Relaxed structures from a DFT study of gaseous SnCl2(py); name: dichloro(pyridine)tin

They can include metastable forms and fragments. An ion may have rearranged or come apart. Learned potentials proposed many of the starting structures.

The neutral form of SnCl2(py) (5 C, 2 Cl, 5 H, 1 N and 1 Sn atoms, singlet), relaxed in ωB97X-D3(BJ):
14
pbc="F F F"
Sn 0.425 2.654 -1.54
Cl 0.752 3.598 0.638
Cl 2.673 1.87 -1.807
C 0.781 0.176 0.488
C 0.537 -1.025 1.144
C -0.588 -1.769 0.788
C -1.432 -1.288 -0.214
C -1.113 -0.078 -0.82
N -0.034 0.628 -0.471
H 1.643 0.807 0.719
H 1.222 -1.367 1.923
H -0.806 -2.718 1.287
H -2.322 -1.838 -0.524
H -1.737 0.35 -1.611

The cation of SnCl2(py) (5 C, 2 Cl, 5 H, 1 N and 1 Sn atoms, charge +1, doublet), relaxed in ωB97X-D3(BJ):
14
pbc="F F F"
Sn 0.45 2.723 -0.878
Cl 2.46 3.078 0.151
Cl 0.609 2.316 -3.122
C 0.45 0.319 1.047
C 0.171 -0.949 1.532
C -0.576 -1.825 0.741
C -1.021 -1.405 -0.515
C -0.707 -0.124 -0.942
N 0.016 0.71 -0.168
H 1.04 1.04 1.617
H 0.539 -1.242 2.518
H -0.809 -2.831 1.1
H -1.604 -2.062 -1.164
H -1.017 0.253 -1.919

The anion of SnCl2(py) (5 C, 2 Cl, 5 H, 1 N and 1 Sn atoms, charge -1, doublet), relaxed in ωB97X-D3(BJ):
14
pbc="F F F"
Sn 0.363 2.516 -1.473
Cl 0.833 3.737 0.599
Cl 2.718 1.992 -1.902
C 0.798 0.15 0.533
C 0.529 -1.037 1.157
C -0.617 -1.815 0.797
C -1.44 -1.277 -0.235
C -1.125 -0.082 -0.827
N -0.01 0.668 -0.471
H 1.668 0.759 0.791
H 1.212 -1.379 1.941
H -0.846 -2.766 1.283
H -2.336 -1.808 -0.572
H -1.747 0.344 -1.621

The neutral form of SnCl(py) (5 C, 1 Cl, 5 H, 1 N and 1 Sn atoms, doublet), relaxed in ωB97X-D3(BJ):
13
pbc="F F F"
Sn -1.858 0.312 2.727
Cl -0.387 -1.271 3.807
C -0.982 0.882 -0.259
C -0.32 0.876 -1.479
C 0.8 0.053 -1.626
C 1.207 -0.727 -0.546
C 0.487 -0.661 0.644
N -0.584 0.13 0.777
H -1.864 1.508 -0.089
H -0.677 1.506 -2.296
H 1.346 0.023 -2.573
H 2.076 -1.385 -0.615
H 0.755 -1.246 1.528

The cation of SnCl(py) (5 C, 1 Cl, 5 H, 1 N and 1 Sn atoms, charge +1, singlet), relaxed in ωB97X-D3(BJ):
13
pbc="F F F"
Sn -1.792 0.303 2.665
Cl -0.479 -1.206 3.812
C -0.983 0.882 -0.245
C -0.329 0.876 -1.466
C 0.79 0.053 -1.62
C 1.212 -0.733 -0.546
C 0.507 -0.676 0.648
N -0.57 0.12 0.788
H -1.865 1.508 -0.074
H -0.691 1.506 -2.281
H 1.328 0.025 -2.571
H 2.082 -1.389 -0.628
H 0.792 -1.268 1.52

The anion of SnCl(py) (5 C, 1 Cl, 5 H, 1 N and 1 Sn atoms, charge -1, singlet), relaxed in ωB97X-D3(BJ):
13
pbc="F F F"
Sn -0.875 -0.716 2.985
Cl 1.068 -2.218 3.326
C -1.135 0.694 0.294
C -0.911 1.108 -0.992
C 0.208 0.621 -1.729
C 1.045 -0.303 -1.038
C 0.774 -0.684 0.252
N -0.317 -0.207 0.964
H -1.992 1.066 0.868
H -1.609 1.824 -1.439
H 0.409 0.935 -2.756
H 1.928 -0.73 -1.527
H 1.407 -1.39 0.793
